Relaxed structures from a DFT study of an ordered monolayer of the alkyne C8H6 (R-C≡CH → RCC* + ½ H2, R = phenyl) on bare Mo(110)

They can include metastable forms, forms that only their symmetry keeps from distorting, and reference structures, such as a clean host or a free molecule. Many lattices were held, and may come from another functional. Learned potentials proposed many of the starting structures, and made any amorphous part.

A slab (16 C, 10 H and 24 Mo atoms), relaxed in rev-vdW-DF2 with the first 12 atoms held:
50
Lattice="5.4456 7.7012 0 -3.6304 2.5671 0 0 0 36" pbc="T T F"
Mo -1.815 1.284 1
Mo 0.908 1.284 1
Mo 0 3.851 1
Mo 2.723 3.851 1
Mo 1.815 6.418 1
Mo 4.538 6.418 1
Mo 0 0 3.223
Mo -0.908 2.567 3.223
Mo 1.815 2.567 3.223
Mo 0.908 5.134 3.223
Mo 3.63 5.134 3.223
Mo 2.723 7.701 3.223
Mo -0.002 3.843 5.447
Mo -0.902 6.424 5.447
Mo 0.906 8.977 5.448
Mo -1.807 1.288 5.45
Mo -2.72 3.85 5.468
Mo 1.818 6.417 5.465
Mo -1.801 5.133 7.63
Mo 0.914 5.124 7.628
Mo 2.739 7.703 7.628
Mo 1.822 10.256 7.629
Mo -0.933 2.594 7.767
Mo 3.599 5.152 7.765
C 0.376 1.65 8.935
C 1.295 6.798 8.932
C -2.139 3.472 9.355
C 2.362 5.985 9.353
H 0.208 3.791 10.737
H -0.798 6.215 10.703
C -1.889 3.263 10.804
C 2.63 5.8 10.802
H 5.132 7.844 11.201
H 2.459 7.915 11.232
C -0.624 3.479 11.375
C 2.84 4.527 11.355
C -2.951 2.868 11.634
C 2.636 6.92 11.651
C -0.43 3.307 12.744
C 3.05 4.378 12.725
C -2.748 2.679 13
C 2.863 6.769 13.018
H -0.414 5.946 13.135
H 0.563 3.477 13.168
C -1.488 2.9 13.561
C 3.068 5.498 13.561
H 1.859 10.066 13.626
H 2.869 7.655 13.658
H -1.328 2.754 14.633
H 3.244 5.379 14.633

A slab (16 C, 10 H and 24 Mo atoms), relaxed in rev-vdW-DF2 with the first 12 atoms held:
50
Lattice="-8.1684 0 0 -0.9076 -5.1342 0 0 0 36" pbc="T T F"
Mo -8.168 -3.851 1
Mo -5.446 -3.851 1
Mo -2.723 -3.851 1
Mo -6.353 -1.284 1
Mo -3.63 -1.284 1
Mo -0.908 -1.284 1
Mo -7.261 -2.567 3.223
Mo -4.538 -2.567 3.223
Mo -1.815 -2.567 3.223
Mo -5.446 0 3.223
Mo -2.723 0 3.223
Mo 0 0 3.223
Mo -8.176 -3.858 5.444
Mo -5.443 -3.84 5.442
Mo -3.637 -1.286 5.446
Mo -0.905 -1.275 5.445
Mo -2.724 -3.848 5.466
Mo -6.355 -1.282 5.463
Mo -6.357 -5.12 7.62
Mo -3.645 -5.131 7.621
Mo -7.271 -2.562 7.62
Mo -1.815 -2.55 7.631
Mo -4.496 -2.585 7.76
Mo -8.144 -0.014 7.758
C -2.21 -4.217 8.928
C -5.823 -1.658 8.912
C -6.925 -0.887 9.319
C -3.293 -3.433 9.37
C -3.569 -3.318 10.824
H -4.309 -1.288 10.795
C -7.195 -0.717 10.773
H -8.581 -2.375 10.858
H -6.743 -4.18 11.005
H -1.94 -0.182 11.21
C -4.1 -2.161 11.415
C -8.058 -1.603 11.433
C -7.434 -4.865 11.511
C -3.268 -4.413 11.656
C -4.334 -2.108 12.787
C -8.244 -1.51 12.812
C -7.627 -4.772 12.89
C -3.507 -4.36 13.026
H -4.748 -1.199 13.222
H -0.756 -2.208 13.306
H -7.088 -4.005 13.452
C -7.575 -0.527 13.545
C -4.045 -3.207 13.599
H -2.365 -0.093 13.645
H -7.72 -0.453 14.626
H -4.238 -3.162 14.675

A slab (24 Mo atoms), relaxed in rev-vdW-DF2 with the first 12 atoms held:
24
Lattice="-8.1684 0 0 -0.9076 -5.1342 0 0 0 36" pbc="T T F"
Mo -8.168 -3.851 1
Mo -5.446 -3.851 1
Mo -2.723 -3.851 1
Mo -6.353 -1.284 1
Mo -3.63 -1.284 1
Mo -0.908 -1.284 1
Mo -7.261 -2.567 3.223
Mo -4.538 -2.567 3.223
Mo -1.815 -2.567 3.223
Mo -5.446 0 3.223
Mo -2.723 0 3.223
Mo 0 0 3.223
Mo -5.446 -3.85 5.456
Mo -2.722 -3.85 5.454
Mo -8.168 -3.85 5.455
Mo -6.351 -1.282 5.456
Mo -3.629 -1.283 5.455
Mo -0.906 -1.282 5.456
Mo -0.909 -5.134 7.591
Mo -7.259 -2.566 7.59
Mo -4.538 -2.568 7.59
Mo -1.815 -2.566 7.589
Mo -5.444 0 7.591
Mo -2.722 0 7.591

A slab (16 C, 10 H and 24 Mo atoms), relaxed in rev-vdW-DF2 with the first 12 atoms held:
50
Lattice="5.4456 7.7012 0 -3.6304 2.5671 0 0 0 36" pbc="T T F"
Mo -1.815 1.284 1
Mo 0.908 1.284 1
Mo 0 3.851 1
Mo 2.723 3.851 1
Mo 1.815 6.418 1
Mo 4.538 6.418 1
Mo 0 0 3.223
Mo -0.908 2.567 3.223
Mo 1.815 2.567 3.223
Mo 0.908 5.134 3.223
Mo 3.63 5.134 3.223
Mo 2.723 7.701 3.223
Mo -1.812 1.292 5.418
Mo 4.508 6.395 5.405
Mo -2.719 3.845 5.46
Mo 0.001 3.838 5.48
Mo 2.719 3.851 5.467
Mo 1.811 6.413 5.469
Mo -0.001 0.003 7.582
Mo 2.729 7.73 7.591
Mo -0.872 2.571 7.743
Mo -1.758 5.123 7.679
Mo 0.927 5.103 7.7
Mo 3.613 5.177 7.763
C 1.321 6.848 8.941
C -2.571 3.504 8.978
C 2.483 6.165 9.341
C -1.416 3.964 9.545
H 1.031 4.408 10.727
C 3.014 6.269 10.73
H 2.84 8.431 10.748
C -1.063 3.943 10.959
H -0.305 6.717 11.022
C 3.15 7.542 11.311
C 0.227 4.213 11.442
H 0.539 0.864 11.519
C 3.415 5.145 11.466
C -2.084 3.645 11.889
C 3.679 7.681 12.594
C 0.486 4.208 12.811
C 0.288 7.852 12.758
H 3.786 8.682 13.02
H 1.498 4.411 13.166
C -1.822 3.646 13.254
C 4.055 6.553 13.326
H 0.596 6.96 13.31
C -0.536 3.932 13.723
H -2.632 3.432 13.957
H 4.464 6.661 14.335
H -0.327 3.934 14.795

A slab (24 Mo atoms), relaxed in rev-vdW-DF2 with the first 12 atoms held:
24
Lattice="5.4456 7.7012 0 -3.6304 2.5671 0 0 0 36" pbc="T T F"
Mo -1.815 1.284 1
Mo 0.908 1.284 1
Mo 0 3.851 1
Mo 2.723 3.851 1
Mo 1.815 6.418 1
Mo 4.538 6.418 1
Mo 0 0 3.223
Mo -0.908 2.567 3.223
Mo 1.815 2.567 3.223
Mo 0.908 5.134 3.223
Mo 3.63 5.134 3.223
Mo 2.723 7.701 3.223
Mo -1.815 1.283 5.463
Mo 0.907 1.283 5.461
Mo 0.001 3.851 5.464
Mo 2.723 3.85 5.463
Mo 1.815 6.418 5.461
Mo 0.908 8.984 5.463
Mo 0.001 0 7.596
Mo -0.908 2.567 7.597
Mo 1.814 2.566 7.596
Mo 0.908 5.135 7.596
Mo 3.63 5.134 7.596
Mo 2.723 7.701 7.595

A slab (16 C, 10 H and 28 Mo atoms), relaxed in rev-vdW-DF2 with the first 14 atoms held:
54
Lattice="-9.076 2.5671 0 -0.9076 -5.1342 0 0 0 36" pbc="T T F"
Mo -2.723 -3.851 1
Mo -9.076 -1.284 1
Mo -6.353 -1.284 1
Mo -3.63 -1.284 1
Mo -0.908 -1.284 1
Mo -7.261 1.283 1
Mo -4.538 1.284 1
Mo -7.261 -2.567 3.223
Mo -4.538 -2.567 3.223
Mo -1.815 -2.567 3.223
Mo -8.168 0 3.223
Mo -5.446 0 3.223
Mo -2.723 0 3.223
Mo 0 0 3.223
Mo -2.73 -3.866 5.439
Mo -5.453 -3.84 5.433
Mo -9.07 -1.267 5.45
Mo -6.356 -1.277 5.475
Mo -3.63 -1.278 5.476
Mo -0.913 -1.288 5.462
Mo -7.269 1.274 5.459
Mo -0.921 -5.122 7.603
Mo -7.283 -2.568 7.631
Mo -1.828 -2.542 7.637
Mo -5.438 -0.015 7.632
Mo -4.506 -2.619 7.661
Mo -2.741 0.041 7.656
Mo -8.129 -0.03 7.805
C -5.791 -1.704 8.908
C -0.379 -1.635 8.961
C -1.494 -0.845 9.238
C -6.875 -0.925 9.373
C -1.932 -0.252 10.525
H -3.822 -1.299 10.605
H -1.037 -4.188 10.727
C -7.119 -0.836 10.838
H -7.984 1.143 10.832
C -3.186 -0.552 11.087
C -2.012 -4.439 11.164
H -6.263 -2.793 11.203
C -7.711 0.284 11.447
C -6.734 -1.917 11.659
C -2.437 -3.804 12.327
C -3.607 0.091 12.253
H -4.587 -0.154 12.674
H -1.787 -3.064 12.802
C -7.937 0.314 12.822
C -3.693 -4.099 12.871
C -6.959 -1.884 13.034
H -8.399 1.2 13.267
H -6.666 -2.74 13.647
C -7.568 -0.771 13.622
H -4.029 -3.584 13.775
H -7.751 -0.748 14.699

A slab (16 C, 10 H and 28 Mo atoms), relaxed in rev-vdW-DF2 with the first 14 atoms held:
54
Lattice="4.538 10.2683 0 -3.6304 2.5671 0 0 0 36" pbc="T T F"
Mo -1.815 1.284 1
Mo -2.723 3.851 1
Mo 0 3.851 1
Mo -0.908 6.418 1
Mo 1.815 6.418 1
Mo 0.908 8.985 1
Mo 3.63 8.985 1
Mo 0 0 3.223
Mo -0.908 2.567 3.223
Mo -1.815 5.134 3.223
Mo 0.908 5.134 3.223
Mo 0 7.701 3.223
Mo 2.723 7.701 3.223
Mo 1.815 10.268 3.223
Mo 3.634 8.982 5.392
Mo -0.01 3.833 5.452
Mo -2.719 3.855 5.461
Mo -0.894 6.432 5.452
Mo 1.814 6.41 5.462
Mo 0.918 8.993 5.492
Mo 2.72 11.54 5.492
Mo -1.808 5.138 7.634
Mo 0.909 5.125 7.633
Mo 2.744 7.726 7.642
Mo 1.849 10.239 7.588
Mo 4.52 10.247 7.641
Mo -0.954 2.591 7.77
Mo -0.034 7.735 7.77
C 0.37 1.654 8.929
C 1.29 6.8 8.929
C 2.418 6.081 9.35
C -2.211 3.392 9.351
H 2.668 11.282 10.649
H 1.14 9.138 10.65
C -1.936 3.168 10.792
C -0.909 8.468 10.792
C -1.788 1.874 11.319
H 0.722 5.213 11.259
H -1.968 5.282 11.262
C 0.356 8.771 11.32
C -1.835 4.27 11.658
C 1.717 5.435 11.657
C -1.534 1.687 12.676
C 0.616 8.6 12.678
C -1.568 4.079 13.014
C 1.984 5.252 13.014
H 1.612 8.824 13.07
H 3.134 10.943 13.066
C -1.415 2.789 13.528
C -0.382 8.116 13.529
H 1.191 4.882 13.669
H -1.487 4.951 13.669
H -1.2 2.641 14.589
H -0.172 7.969 14.592

A slab (16 C, 10 H and 28 Mo atoms), relaxed in rev-vdW-DF2 with the first 14 atoms held:
54
Lattice="-9.076 2.5671 0 -0.9076 -5.1342 0 0 0 36" pbc="T T F"
Mo -2.723 -3.851 1
Mo -9.076 -1.284 1
Mo -6.353 -1.284 1
Mo -3.63 -1.284 1
Mo -0.908 -1.284 1
Mo -7.261 1.283 1
Mo -4.538 1.284 1
Mo -7.261 -2.567 3.223
Mo -4.538 -2.567 3.223
Mo -1.815 -2.567 3.223
Mo -8.168 0 3.223
Mo -5.446 0 3.223
Mo -2.723 0 3.223
Mo 0 0 3.223
Mo -2.723 -3.872 5.429
Mo -5.45 -3.807 5.424
Mo -9.066 -1.286 5.463
Mo -6.345 -1.268 5.452
Mo -3.632 -1.262 5.475
Mo -0.902 -1.3 5.468
Mo -7.268 1.281 5.471
Mo -4.506 -2.614 7.618
Mo -1.833 -2.597 7.618
Mo -7.257 -2.588 7.713
Mo -8.195 -0.043 7.681
Mo -5.452 0.019 7.681
Mo -2.746 0.038 7.655
Mo -9.037 2.508 7.658
C -1.492 -0.915 8.914
C -5.794 -1.43 9.015
C -0.432 -1.772 9.283
C -5.996 -2.685 9.501
H -8.423 -1.497 10.323
C -9.237 0.474 10.704
C -5.553 -3.295 10.755
H -3.758 -2.078 10.833
H -6.339 0.516 10.974
C -8.657 -0.749 11.089
C -4.334 -2.867 11.328
H -0.976 -0.222 11.423
C -5.392 0.843 11.407
C -0.51 -1.169 11.709
C -8.406 -1.033 12.431
C -3.863 -3.447 12.502
C -4.925 0.279 12.594
H -7.956 -1.991 12.702
H -2.908 -3.114 12.921
C -0.264 -1.457 13.05
H -5.513 -0.498 13.088
C -3.703 0.688 13.138
C -8.743 -0.101 13.417
H -0.536 -0.725 13.815
H -3.334 0.226 14.057
H -8.545 -0.32 14.469

A slab (8 C, 5 H and 16 Mo atoms), relaxed in rev-vdW-DF2 with the first 8 atoms held:
29
Lattice="5.4456 0 0 -1.8152 5.1342 0 0 0 36" pbc="T T F"
Mo 0.908 1.284 1
Mo 3.63 1.284 1
Mo 0 3.851 1
Mo 2.723 3.851 1
Mo 0 0 3.223
Mo 2.723 0 3.223
Mo -0.908 2.567 3.223
Mo 1.815 2.567 3.223
Mo 0.902 1.285 5.402
Mo 3.633 1.279 5.493
Mo 0.004 3.853 5.492
Mo 2.721 3.852 5.456
Mo 2.683 0.028 7.647
Mo 1.813 2.551 7.633
Mo 0.019 0.012 7.653
Mo -0.867 2.541 7.685
C 3.275 3.46 8.944
C 2.153 4.257 9.206
C 1.483 4.551 10.498
H 3.964 1.469 10.611
H 0.655 2.561 10.664
C 3.369 0.689 11.092
C 0.708 3.555 11.121
C 2.662 0.963 12.265
C 0.01 3.83 12.294
H 2.703 1.965 12.698
H -0.584 3.043 12.764
C 0.066 5.107 12.864
H 1.313 0.194 13.771

A slab (8 C, 5 H and 16 Mo atoms), relaxed in rev-vdW-DF2 with the first 8 atoms held:
29
Lattice="-5.4456 0 0 -0.9076 -5.1342 0 0 0 36" pbc="T T F"
Mo -5.446 -3.851 1
Mo -2.723 -3.851 1
Mo -3.63 -1.284 1
Mo -0.908 -1.284 1
Mo -4.538 -2.567 3.223
Mo -1.815 -2.567 3.223
Mo -2.723 0 3.223
Mo 0 0 3.223
Mo -3.623 -1.265 5.443
Mo -0.905 -1.299 5.438
Mo -5.443 -3.851 5.462
Mo -2.724 -3.849 5.485
Mo -6.349 -5.129 7.63
Mo -4.517 -2.591 7.645
Mo -1.845 -2.508 7.675
Mo -2.717 -0.026 7.66
C -6.02 -3.467 8.93
C -4.889 -4.239 9.279
H -2.124 -0.868 10.261
C -4.41 -4.375 10.672
C -2.501 -0.167 11.019
H -5.688 -2.799 11.408
C -4.901 -3.512 11.671
C -1.978 -0.203 12.31
H -1.185 -0.914 12.555
C -4.383 -3.553 12.963
C -3.366 -4.458 13.285
H -4.766 -2.867 13.723
H -2.947 -4.478 14.294

A slab (8 C, 5 H and 16 Mo atoms), relaxed in rev-vdW-DF2 with the first 8 atoms held:
29
Lattice="5.4456 0 0 -1.8152 5.1342 0 0 0 36" pbc="T T F"
Mo 0.908 1.284 1
Mo 3.63 1.284 1
Mo 0 3.851 1
Mo 2.723 3.851 1
Mo 0 0 3.223
Mo 2.723 0 3.223
Mo -0.908 2.567 3.223
Mo 1.815 2.567 3.223
Mo 2.727 3.848 5.403
Mo 0.91 1.281 5.454
Mo 3.628 1.283 5.488
Mo 0 3.853 5.488
Mo 1.824 2.586 7.646
Mo 0.941 5.11 7.64
Mo 3.614 5.121 7.646
Mo 4.497 2.596 7.683
C 0.362 1.669 8.921
C 1.48 0.88 9.265
H 1.764 4.514 10.211
C 1.859 0.625 10.674
C 1.157 4.966 11.008
H 0.231 1.804 11.471
C 1.099 1.187 11.719
C 1.507 4.742 12.337
H 2.377 4.123 12.57
C 1.448 0.962 13.049
C 2.56 0.174 13.364
H 0.846 1.408 13.845
H 2.833 0.001 14.408
